Relaxed structures from a DFT study of Hf on Ge's site at the 30° Shockley partial in Ge (Fd-3m)

They can include metastable forms and reference structures, such as a clean host or a free molecule. Learned potentials proposed many of the starting structures, and made any amorphous part.

The defect in the dipole's cell (Ge575Hf), relaxed in r2SCAN:
576
Lattice="21.4749 -19.7064 0.976 20.3655 19.7064 -0.8394 0 0 16.0607" pbc="T T T"
Ge 12.513 9.42 -0.335
Ge 28.773 10.252 -0.278
Ge 17.226 6.143 -0.161
Ge 26.498 6.96 -0.18
Ge 19.526 9.415 -0.15
Ge 26.474 9.41 -0.196
Ge 14.853 10.231 -0.218
Ge 14.877 12.701 -0.2
Ge 17.281 3.685 -0.089
Ge 24.256 3.684 -0.064
Ge 24.193 6.137 -0.129
Ge 19.548 6.957 -0.13
Ge 21.846 10.233 -0.145
Ge 21.853 12.692 -0.119
Ge 17.217 13.511 -0.13
Ge 24.168 13.513 -0.145
Ge 17.278 15.973 -0.059
Ge 24.205 15.97 -0.081
Ge 21.951 2.86 -0.042
Ge 19.617 16.804 -0.03
Ge 19.755 -0.414 0.095
Ge 15.2 0.404 0.078
Ge 22.056 0.405 0.081
Ge 29.22 0.443 0.084
Ge 19.895 -2.868 0.197
Ge 12.935 -0.429 0.156
Ge 12.971 -2.9 0.286
Ge 26.919 -2.843 0.289
Ge 29.328 -6.953 0.432
Ge 10.748 -6.301 0.458
Ge 31.659 -6.101 0.532
Ge 10.742 -3.895 0.457
Ge 31.675 -3.609 0.481
Ge 8.411 -7.023 0.584
Ge 6.141 -2.893 0.698
Ge 34.077 -2.92 0.783
Ge 6.201 -0.408 0.872
Ge 34.104 -0.465 0.967
Ge 3.944 0.428 0.97
Ge 41.274 -0.429 1.113
Ge 38.982 0.418 1.154
Ge 4.231 2.886 1.198
Ge 6.601 3.687 1.279
Ge 6.647 6.153 1.367
Ge 32.211 3.018 1.52
Ge 34.539 3.797 1.46
Ge 34.594 6.235 1.523
Ge 8.996 6.938 1.581
Ge 11.344 10.266 1.644
Ge 13.713 6.135 1.749
Ge 29.962 7.003 1.681
Ge 29.947 9.444 1.701
Ge 9.599 -0.652 1.792
Ge 11.435 2.809 1.754
Ge 13.756 3.669 1.835
Ge 27.671 6.146 1.815
Ge 16.041 6.956 1.829
Ge 16.029 9.42 1.804
Ge 25.315 10.226 1.82
Ge 25.314 12.676 1.842
Ge 18.463 2.861 1.943
Ge 25.435 2.863 1.944
Ge 27.733 3.691 1.884
Ge 20.716 6.136 1.887
Ge 23.029 6.954 1.877
Ge 23.004 9.408 1.859
Ge 18.359 10.234 1.853
Ge 18.374 12.696 1.88
Ge 20.701 13.515 1.898
Ge 25.575 0.408 2.046
Ge 20.775 3.679 1.951
Ge 20.751 15.974 1.969
Ge 23.074 16.805 1.951
Ge 16.291 -0.42 2.138
Ge 23.271 -0.416 2.075
Ge 11.748 0.383 2.135
Ge 18.592 0.407 2.099
Ge 18.756 -16.814 2.175
Ge 21.084 -15.985 2.165
Ge 21.137 -13.524 2.242
Ge 21.078 -3.686 2.214
Ge 16.425 -2.875 2.227
Ge 23.391 -2.869 2.222
Ge 30.476 -0.267 2.18
Ge 16.533 -12.671 2.289
Ge 23.465 -12.704 2.26
Ge 16.531 -10.223 2.324
Ge 23.486 -10.24 2.295
Ge 18.842 -9.41 2.287
Ge 25.817 -9.421 2.345
Ge 18.819 -6.958 2.278
Ge 25.815 -6.952 2.328
Ge 14.174 -6.164 2.344
Ge 21.132 -6.141 2.269
Ge 14.131 -3.71 2.291
Ge 28.133 -3.642 2.333
Ge 28.148 -6.119 2.411
Ge 9.582 -3.009 2.431
Ge 30.463 -2.754 2.423
Ge 30.491 -10.283 2.514
Ge 11.897 -9.459 2.453
Ge 11.883 -7.02 2.477
Ge 32.832 -6.954 2.578
Ge 7.255 -6.215 2.608
Ge 7.277 -3.777 2.651
Ge 35.181 -6.167 2.771
Ge 35.221 -3.696 2.841
Ge 7.576 0.376 2.797
Hf 32.851 0.883 2.797
Ge 37.584 -2.912 2.931
Ge 2.828 -0.428 2.97
Ge 0.544 0.417 3.027
Ge 37.805 -0.444 3.137
Ge 35.527 0.418 3.202
Ge 7.801 2.823 3.269
Ge 35.664 2.922 3.44
Ge 10.176 6.079 3.625
Ge 33.429 7.007 3.557
Ge 10.172 3.582 3.686
Ge 31.139 3.796 3.667
Ge 31.112 6.228 3.679
Ge 12.511 6.936 3.728
Ge 12.513 9.42 3.681
Ge 28.788 10.241 3.73
Ge 26.509 6.964 3.828
Ge 26.48 9.415 3.816
Ge 14.85 10.239 3.797
Ge 14.868 12.713 3.818
Ge 14.952 2.853 3.887
Ge 28.886 2.852 3.894
Ge 17.275 3.677 3.928
Ge 24.26 3.681 3.943
Ge 17.22 6.137 3.855
Ge 24.203 6.137 3.882
Ge 19.543 6.954 3.884
Ge 19.526 9.413 3.863
Ge 21.847 10.233 3.868
Ge 21.86 12.692 3.892
Ge 17.209 13.518 3.887
Ge 24.179 13.513 3.866
Ge 24.226 15.972 3.928
Ge 28.963 0.379 4.025
Ge 21.957 2.86 3.968
Ge 17.261 15.981 3.966
Ge 19.598 16.808 3.988
Ge 19.802 -0.415 4.095
Ge 26.672 -0.41 4.103
Ge 15.078 0.401 4.125
Ge 22.101 0.406 4.076
Ge 22.216 -16.817 4.163
Ge 17.627 -15.973 4.209
Ge 24.557 -15.987 4.189
Ge 17.598 -3.695 4.234
Ge 19.902 -2.87 4.209
Ge 12.77 -0.455 4.232
Ge 17.661 -13.513 4.283
Ge 24.618 -13.525 4.271
Ge 19.983 -12.701 4.26
Ge 26.958 -12.715 4.339
Ge 19.992 -10.241 4.292
Ge 15.367 -9.423 4.344
Ge 22.313 -9.426 4.299
Ge 15.346 -6.972 4.339
Ge 22.295 -6.967 4.286
Ge 24.618 -6.154 4.318
Ge 17.653 -6.149 4.287
Ge 24.57 -3.696 4.253
Ge 12.973 -2.902 4.308
Ge 26.885 -2.861 4.295
Ge 13.066 -10.266 4.428
Ge 26.985 -10.245 4.367
Ge 29.333 -6.949 4.447
Ge 29.324 -9.433 4.491
Ge 10.701 -6.172 4.481
Ge 10.685 -3.709 4.488
Ge 31.667 -3.604 4.486
Ge 8.407 -7.019 4.597
Ge 31.67 -6.097 4.553
Ge 6.185 -2.925 4.703
Ge 6.398 -0.458 4.817
Ge 34.052 -2.857 4.855
Ge 4.096 0.408 4.932
Ge 41.192 -0.423 5.139
Ge 38.893 0.42 5.208
Ge 4.253 2.877 5.2
Ge 34.362 -0.416 5.278
Ge 32.124 0.55 5.318
Ge 6.615 3.679 5.273
Ge 6.656 6.149 5.371
Ge 34.561 3.773 5.499
Ge 34.579 6.213 5.546
Ge 9.002 6.938 5.591
Ge 32.27 2.964 5.672
Ge 29.959 6.999 5.717
Ge 29.944 9.441 5.724
Ge 11.346 10.267 5.66
Ge 11.405 2.792 5.783
Ge 13.703 6.122 5.768
Ge 27.664 6.151 5.834
Ge 16.035 6.948 5.844
Ge 16.027 9.414 5.814
Ge 25.314 10.223 5.834
Ge 13.74 3.65 5.854
Ge 27.711 3.697 5.881
Ge 20.719 6.135 5.898
Ge 23.031 6.952 5.886
Ge 23.004 9.406 5.871
Ge 18.358 10.23 5.864
Ge 18.378 12.693 5.888
Ge 25.309 12.672 5.861
Ge 20.705 13.515 5.906
Ge 18.468 2.86 5.954
Ge 25.418 2.863 5.963
Ge 20.779 3.679 5.962
Ge 20.759 15.975 5.972
Ge 23.084 16.808 5.953
Ge 16.329 -0.422 6.103
Ge 23.231 -0.419 6.121
Ge 30.092 -0.438 6.108
Ge 18.62 0.407 6.08
Ge 25.522 0.408 6.1
Ge 18.738 -16.815 6.203
Ge 21.069 -15.987 6.183
Ge 21.07 -3.691 6.231
Ge 16.429 -2.877 6.233
Ge 23.382 -2.874 6.239
Ge 21.128 -13.527 6.26
Ge 16.523 -12.686 6.312
Ge 23.455 -12.706 6.278
Ge 16.523 -10.235 6.343
Ge 23.476 -10.245 6.311
Ge 18.836 -9.419 6.306
Ge 18.812 -6.964 6.298
Ge 25.796 -6.972 6.343
Ge 21.125 -6.148 6.288
Ge 14.137 -3.714 6.312
Ge 28.08 -3.689 6.346
Ge 11.579 0.357 6.257
Ge 11.895 -9.464 6.438
Ge 25.807 -9.434 6.363
Ge 11.886 -7.027 6.439
Ge 14.179 -6.167 6.351
Ge 28.125 -6.153 6.425
Ge 30.412 -2.857 6.439
Ge 30.493 -10.282 6.527
Ge 32.835 -6.954 6.598
Ge 7.248 -6.221 6.628
Ge 9.55 -2.998 6.579
Ge 7.255 -3.785 6.698
Ge 35.179 -6.158 6.795
Ge 35.221 -3.683 6.881
Ge 2.884 -0.423 6.916
Ge 7.395 0.415 6.917
Ge 37.583 -2.888 6.96
Ge 0.592 0.417 6.982
Ge 37.743 -0.42 7.222
Ge 9.531 -0.646 7.253
Ge 35.452 0.465 7.339
Ge 7.765 2.847 7.301
Ge 35.661 2.928 7.478
Ge 10.167 6.084 7.644
Ge 33.423 7.017 7.58
Ge 10.155 3.59 7.707
Ge 31.129 3.741 7.721
Ge 31.121 6.192 7.707
Ge 12.507 6.935 7.744
Ge 12.515 9.418 7.694
Ge 28.774 10.249 7.739
Ge 26.497 6.961 7.845
Ge 26.473 9.411 7.832
Ge 14.854 10.233 7.808
Ge 14.881 12.704 7.825
Ge 14.968 2.851 7.899
Ge 28.854 2.892 7.902
Ge 17.284 3.682 7.939
Ge 17.228 6.139 7.865
Ge 24.192 6.137 7.899
Ge 19.549 6.955 7.897
Ge 19.528 9.414 7.876
Ge 21.847 10.232 7.881
Ge 21.854 12.691 7.907
Ge 17.222 13.514 7.896
Ge 24.169 13.513 7.881
Ge 24.206 15.97 7.944
Ge 21.946 2.858 7.986
Ge 24.249 3.683 7.961
Ge 17.283 15.975 7.969
Ge 19.623 16.805 7.997
Ge 19.752 -0.417 8.125
Ge 26.701 -0.417 8.121
Ge 15.204 0.403 8.108
Ge 22.051 0.403 8.109
Ge 28.98 0.44 8.083
Ge 22.228 -16.818 8.167
Ge 17.618 -15.977 8.241
Ge 24.569 -15.991 8.191
Ge 19.894 -2.872 8.227
Ge 12.938 -0.43 8.185
Ge 17.661 -13.519 8.306
Ge 24.623 -13.529 8.278
Ge 19.98 -12.702 8.278
Ge 26.964 -12.725 8.349
Ge 19.993 -10.243 8.309
Ge 22.313 -9.426 8.316
Ge 22.296 -6.967 8.303
Ge 24.617 -6.153 8.335
Ge 17.641 -6.148 8.305
Ge 17.59 -3.692 8.252
Ge 24.561 -3.694 8.271
Ge 12.972 -2.9 8.316
Ge 26.88 -2.871 8.317
Ge 26.985 -10.254 8.381
Ge 13.048 -10.242 8.445
Ge 15.36 -9.426 8.362
Ge 15.335 -6.975 8.357
Ge 29.323 -9.439 8.507
Ge 29.324 -6.955 8.464
Ge 10.748 -6.301 8.486
Ge 10.742 -3.894 8.487
Ge 31.661 -3.611 8.519
Ge 8.411 -7.024 8.606
Ge 31.662 -6.104 8.569
Ge 6.141 -2.891 8.723
Ge 34.033 -2.834 8.886
Ge 6.2 -0.406 8.893
Ge 3.943 0.43 8.988
Ge 41.301 -0.429 9.126
Ge 39.021 0.416 9.18
Ge 4.23 2.887 9.225
Ge 34.242 -0.378 9.339
Ge 6.601 3.686 9.308
Ge 6.647 6.153 9.397
Ge 34.557 3.776 9.525
Ge 34.581 6.214 9.565
Ge 8.997 6.937 9.611
Ge 32.252 3.006 9.747
Ge 29.947 7.033 9.709
Ge 29.937 9.467 9.727
Ge 11.348 10.262 9.674
Ge 9.596 -0.651 9.819
Ge 11.435 2.809 9.783
Ge 13.714 6.133 9.778
Ge 27.662 6.16 9.848
Ge 16.034 9.412 9.826
Ge 25.314 10.228 9.848
Ge 13.757 3.668 9.864
Ge 27.705 3.706 9.914
Ge 20.716 6.136 9.916
Ge 16.044 6.95 9.855
Ge 23.028 6.954 9.906
Ge 23.003 9.409 9.887
Ge 18.362 10.231 9.88
Ge 18.381 12.692 9.905
Ge 25.313 12.678 9.87
Ge 20.706 13.513 9.925
Ge 18.463 2.861 9.974
Ge 25.413 2.867 9.976
Ge 20.775 3.679 9.982
Ge 20.76 15.972 9.994
Ge 23.081 16.805 9.978
Ge 23.235 -0.418 10.124
Ge 30.08 -0.397 10.123
Ge 18.597 0.407 10.133
Ge 25.524 0.41 10.105
Ge 18.77 -16.817 10.212
Ge 21.09 -15.985 10.194
Ge 21.069 -3.691 10.247
Ge 16.295 -0.419 10.17
Ge 11.747 0.383 10.164
Ge 21.139 -13.526 10.272
Ge 16.524 -12.683 10.33
Ge 23.465 -12.708 10.291
Ge 23.481 -10.246 10.326
Ge 18.836 -9.418 10.32
Ge 18.813 -6.964 10.31
Ge 21.126 -6.147 10.302
Ge 14.132 -3.708 10.321
Ge 16.426 -2.875 10.258
Ge 23.38 -2.873 10.258
Ge 16.525 -10.234 10.358
Ge 25.81 -9.433 10.376
Ge 25.797 -6.97 10.359
Ge 14.175 -6.162 10.375
Ge 28.126 -6.149 10.443
Ge 28.081 -3.684 10.367
Ge 32.235 0.649 10.391
Ge 30.492 -10.283 10.544
Ge 11.894 -9.455 10.485
Ge 11.883 -7.016 10.508
Ge 9.58 -3.007 10.459
Ge 30.403 -2.828 10.452
Ge 32.843 -6.959 10.607
Ge 7.252 -6.211 10.631
Ge 7.274 -3.773 10.676
Ge 35.193 -6.171 10.797
Ge 7.569 0.375 10.825
Ge 35.241 -3.702 10.868
Ge 37.611 -2.9 10.959
Ge 2.844 -0.429 10.994
Ge 0.566 0.417 11.047
Ge 37.899 -0.441 11.171
Ge 35.645 0.403 11.239
Ge 7.798 2.822 11.299
Ge 35.702 2.886 11.466
Ge 33.429 7.017 11.594
Ge 10.171 3.58 11.716
Ge 31.097 3.895 11.714
Ge 10.175 6.077 11.656
Ge 31.09 6.303 11.717
Ge 12.515 9.415 11.71
Ge 12.511 6.932 11.758
Ge 26.476 9.423 11.848
Ge 14.857 10.221 11.819
Ge 28.778 10.264 11.755
Ge 14.884 12.687 11.832
Ge 14.953 2.854 11.918
Ge 28.872 2.892 11.915
Ge 17.22 6.138 11.885
Ge 24.197 6.141 11.915
Ge 19.544 6.954 11.915
Ge 26.502 6.971 11.863
Ge 19.527 9.414 11.893
Ge 21.847 10.233 11.899
Ge 21.861 12.692 11.924
Ge 17.219 13.507 11.913
Ge 24.179 13.514 11.897
Ge 21.952 2.862 12.003
Ge 17.276 3.678 11.959
Ge 24.253 3.685 11.979
Ge 17.281 15.968 11.985
Ge 24.226 15.973 11.959
Ge 19.614 16.803 12.014
Ge 19.8 -0.412 12.139
Ge 22.099 0.408 12.132
Ge 28.921 0.423 12.108
Ge 22.225 -16.817 12.192
Ge 17.637 -15.978 12.242
Ge 24.562 -15.986 12.22
Ge 19.902 -2.868 12.244
Ge 26.653 -0.411 12.15
Ge 15.078 0.402 12.155
Ge 17.673 -13.52 12.315
Ge 24.621 -13.525 12.301
Ge 19.988 -12.699 12.289
Ge 19.995 -10.24 12.323
Ge 22.315 -9.424 12.33
Ge 22.295 -6.966 12.319
Ge 17.654 -6.146 12.319
Ge 17.599 -3.692 12.267
Ge 24.566 -3.693 12.289
Ge 12.973 -2.9 12.337
Ge 26.882 -2.862 12.338
Ge 12.768 -0.453 12.262
Ge 26.96 -12.715 12.37
Ge 26.986 -10.245 12.398
Ge 15.368 -9.416 12.376
Ge 15.348 -6.967 12.37
Ge 24.617 -6.152 12.351
Ge 13.069 -10.258 12.459
Ge 29.326 -9.433 12.522
Ge 29.335 -6.95 12.477
Ge 10.699 -6.166 12.51
Ge 10.683 -3.704 12.518
Ge 31.687 -3.605 12.518
Ge 8.401 -7.002 12.624
Ge 31.674 -6.099 12.573
Ge 6.185 -2.926 12.734
Ge 34.084 -2.865 12.873
Ge 6.396 -0.459 12.851
Ge 4.093 0.406 12.968
Ge 32.325 0.637 12.967
Ge 34.476 -0.427 13.214
Ge 41.251 -0.43 13.172
Ge 38.977 0.416 13.226
Ge 4.254 2.876 13.232
Ge 6.615 3.678 13.305
Ge 6.656 6.148 13.403
Ge 34.597 3.777 13.502
Ge 32.301 3.003 13.609
Ge 34.598 6.216 13.571
Ge 9.002 6.936 13.621
Ge 29.937 7.061 13.742
Ge 11.345 10.265 13.688
Ge 11.404 2.791 13.814
Ge 13.702 6.122 13.799
Ge 16.028 9.413 13.847
Ge 29.934 9.487 13.752
Ge 13.739 3.65 13.885
Ge 27.708 3.702 13.919
Ge 20.717 6.137 13.931
Ge 27.662 6.16 13.866
Ge 16.035 6.947 13.876
Ge 23.029 6.955 13.921
Ge 23.002 9.408 13.904
Ge 18.359 10.229 13.897
Ge 25.313 10.225 13.868
Ge 18.379 12.691 13.921
Ge 25.308 12.674 13.895
Ge 20.706 13.514 13.939
Ge 30.298 -0.348 14.036
Ge 18.467 2.864 13.988
Ge 25.418 2.866 13.996
Ge 20.778 3.682 13.997
Ge 20.76 15.974 14.007
Ge 23.085 16.807 13.988
Ge 16.326 -0.419 14.136
Ge 18.615 0.41 14.116
Ge 18.759 -16.816 14.231
Ge 21.083 -15.982 14.214
Ge 23.26 -0.412 14.171
Ge 25.564 0.414 14.171
Ge 21.137 -13.523 14.289
Ge 16.535 -12.676 14.336
Ge 23.462 -12.699 14.309
Ge 23.484 -10.237 14.341
Ge 18.842 -9.412 14.337
Ge 18.817 -6.958 14.33
Ge 21.131 -6.142 14.32
Ge 14.137 -3.709 14.342
Ge 21.076 -3.685 14.265
Ge 16.429 -2.874 14.264
Ge 23.389 -2.867 14.278
Ge 11.576 0.357 14.288
Ge 16.531 -10.227 14.372
Ge 25.815 -9.423 14.393
Ge 25.811 -6.956 14.373
Ge 14.18 -6.161 14.381
Ge 28.118 -3.656 14.377
Ge 11.895 -9.452 14.467
Ge 11.887 -7.018 14.468
Ge 28.143 -6.129 14.453
Ge 30.454 -2.798 14.45
Ge 30.493 -10.284 14.558
Ge 32.837 -6.956 14.624
Ge 9.549 -2.998 14.611
Ge 7.247 -6.22 14.664
Ge 7.254 -3.784 14.732
Ge 35.195 -6.202 14.804
Ge 35.253 -3.749 14.864
Ge 37.6 -2.91 14.974
Ge 2.888 -0.424 14.963
Ge 0.597 0.415 15.033
Ge 7.392 0.413 14.952
Ge 37.811 -0.443 15.207
Ge 9.53 -0.646 15.286
Ge 35.538 0.419 15.272
Ge 7.764 2.846 15.333
Ge 35.664 2.894 15.492
Ge 31.104 3.812 15.623
Ge 33.438 7.032 15.596
Ge 10.154 3.589 15.738
Ge 10.166 6.083 15.675
Ge 31.125 6.244 15.694
Ge 12.506 6.936 15.775
Ge 14.966 2.852 15.93
Ge 28.878 2.877 15.92
Ge 22.231 -16.818 16.202
Ge 24.57 -15.99 16.225
Ge 26.863 -0.384 16.153
Ge 17.613 -15.98 16.257
Ge 17.666 -13.52 16.328
Ge 24.624 -13.528 16.31
Ge 19.984 -12.699 16.305
Ge 19.999 -10.238 16.339
Ge 22.32 -9.418 16.346
Ge 22.309 -6.957 16.333
Ge 17.644 -6.143 16.334
Ge 17.591 -3.688 16.282
Ge 24.592 -3.675 16.301
Ge 26.965 -12.724 16.381
Ge 26.987 -10.251 16.411
Ge 15.365 -9.416 16.389
Ge 15.338 -6.968 16.386
Ge 24.634 -6.137 16.364
Ge 13.055 -10.231 16.47
Ge 29.323 -9.437 16.536
